Relaxed crystal structures

Pd5Cd3 (Cmmm), relaxed in r2SCAN:
{"group": "Cmmm", "cell": {"a": 7.328, "b": 8.448, "c": 4.241}, "sites": [["Pd", "2a", 0, 0, 0], ["Pd", "4e", 0.25, 0.25, 0], ["Pd", "4h", 0.264, 0, 0.5], ["Cd", "2b", 0.5, 0, 0], ["Cd", "4j", 0, 0.2318, 0.5]]}

Pd5Sn3 (Cmmm), relaxed in r2SCAN:
{"group": "Cmmm", "cell": {"a": 7.281, "b": 8.64, "c": 4.356}, "sites": [["Pd", "2a", 0, 0, 0], ["Pd", "4e", 0.25, 0.25, 0], ["Pd", "4h", 0.2964, 0, 0.5], ["Sn", "2b", 0.5, 0, 0], ["Sn", "4j", 0, 0.2024, 0.5]]}

Pd5In3 (Pbam), relaxed in r2SCAN:
{"group": "Pbam", "cell": {"a": 5.656, "b": 11.147, "c": 4.243}, "sites": [["Pd", "2a", 0, 0, 0], ["Pd", "4g", 0.0684, 0.256, 0], ["Pd", "4h", 0.1984, 0.6093, 0.5], ["In", "2c", 0, 0.5, 0], ["In", "4h", 0.1779, 0.8572, 0.5]]}

Pd5Hg3 (Cmmm), relaxed in r2SCAN:
{"group": "Cmmm", "cell": {"a": 7.335, "b": 8.568, "c": 4.289}, "sites": [["Pd", "2a", 0, 0, 0], ["Pd", "4e", 0.25, 0.25, 0], ["Pd", "4h", 0.2631, 0, 0.5], ["Hg", "2b", 0.5, 0, 0], ["Hg", "4j", 0, 0.2306, 0.5]]}

Pd5Au3 (Cmmm), relaxed in r2SCAN:
{"group": "Cmmm", "cell": {"a": 7.965, "b": 8.014, "c": 3.977}, "sites": [["Pd", "2a", 0, 0, 0], ["Pd", "4e", 0.25, 0.25, 0], ["Pd", "4j", 0, 0.2485, 0.5], ["Au", "2b", 0.5, 0, 0], ["Au", "4h", 0.2466, 0, 0.5]]}

Co3Pd5 (P4/mmm), relaxed in r2SCAN:
{"group": "P4/mmm", "cell": {"a": 2.688, "c": 15.078}, "sites": [["Co", "1a", 0, 0, 0], ["Co", "2h", 0.5, 0.5, 0.377], ["Pd", "1b", 0, 0, 0.5], ["Pd", "2g", 0, 0, 0.2583], ["Pd", "2h", 0.5, 0.5, 0.1193]]}

Co3Pd5 (P4/mmm), relaxed in r2SCAN:
{"group": "P4/mmm", "cell": {"a": 2.769, "c": 14.121}, "sites": [["Co", "1a", 0, 0, 0], ["Co", "2h", 0.5, 0.5, 0.0985], ["Pd", "2g", 0, 0, 0.2199], ["Pd", "2h", 0.5, 0.5, 0.3611], ["Pd", "1b", 0, 0, 0.5]]}

V3Pd5 (Pbam), relaxed in r2SCAN:
{"group": "Pbam", "cell": {"a": 5.5, "b": 11.042, "c": 3.853}, "sites": [["V", "2a", 0, 0, 0], ["V", "4h", 0.2613, 0.1294, 0.5], ["Pd", "2c", 0, 0.5, 0], ["Pd", "4g", -0.0127, 0.7536, 0], ["Pd", "4h", 0.237, 0.882, 0.5]]}

Y3Pd5 (P-62m), relaxed in r2SCAN:
{"group": "P-62m", "cell": {"a": 7.006, "c": 3.792}, "sites": [["Y", "3f", 0.3622, 0, 0], ["Pd", "2d", "1/3", "2/3", 0.5], ["Pd", "3g", 0.7691, 0, 0.5]]}

Mo3Pd5 (Pmm2), relaxed in r2SCAN:
{"group": "Pmm2", "cell": {"a": 3.846, "b": 5.554, "c": 5.667}, "sites": [["Mo", "1a", 0, 0, 0], ["Mo", "2h", 0.5, 0.2237, 0.2511], ["Pd", "1a", 0, 0, 0.5116], ["Pd", "1b", 0, 0.5, 0.0142], ["Pd", "1b", 0, 0.5, 0.4976], ["Pd", "2h", 0.5, 0.248, 0.7591]]}

Hf3Pd5 (P4/mmm), relaxed in r2SCAN:
{"group": "P4/mmm", "cell": {"a": 3.425, "c": 11.71}, "sites": [["Hf", "1a", 0, 0, 0], ["Hf", "2h", 0.5, 0.5, 0.3603], ["Pd", "1b", 0, 0, 0.5], ["Pd", "2g", 0, 0, 0.2528], ["Pd", "2h", 0.5, 0.5, 0.1204]]}

Co3Pd2 (I4/mmm), relaxed in r2SCAN:
{"group": "I4/mmm", "cell": {"a": 2.801, "c": 16.16}, "sites": [["Co", "2a", 0, 0, 0], ["Co", "4e", 0, 0, 0.4158], ["Pd", "4e", 0, 0, 0.1883]]}
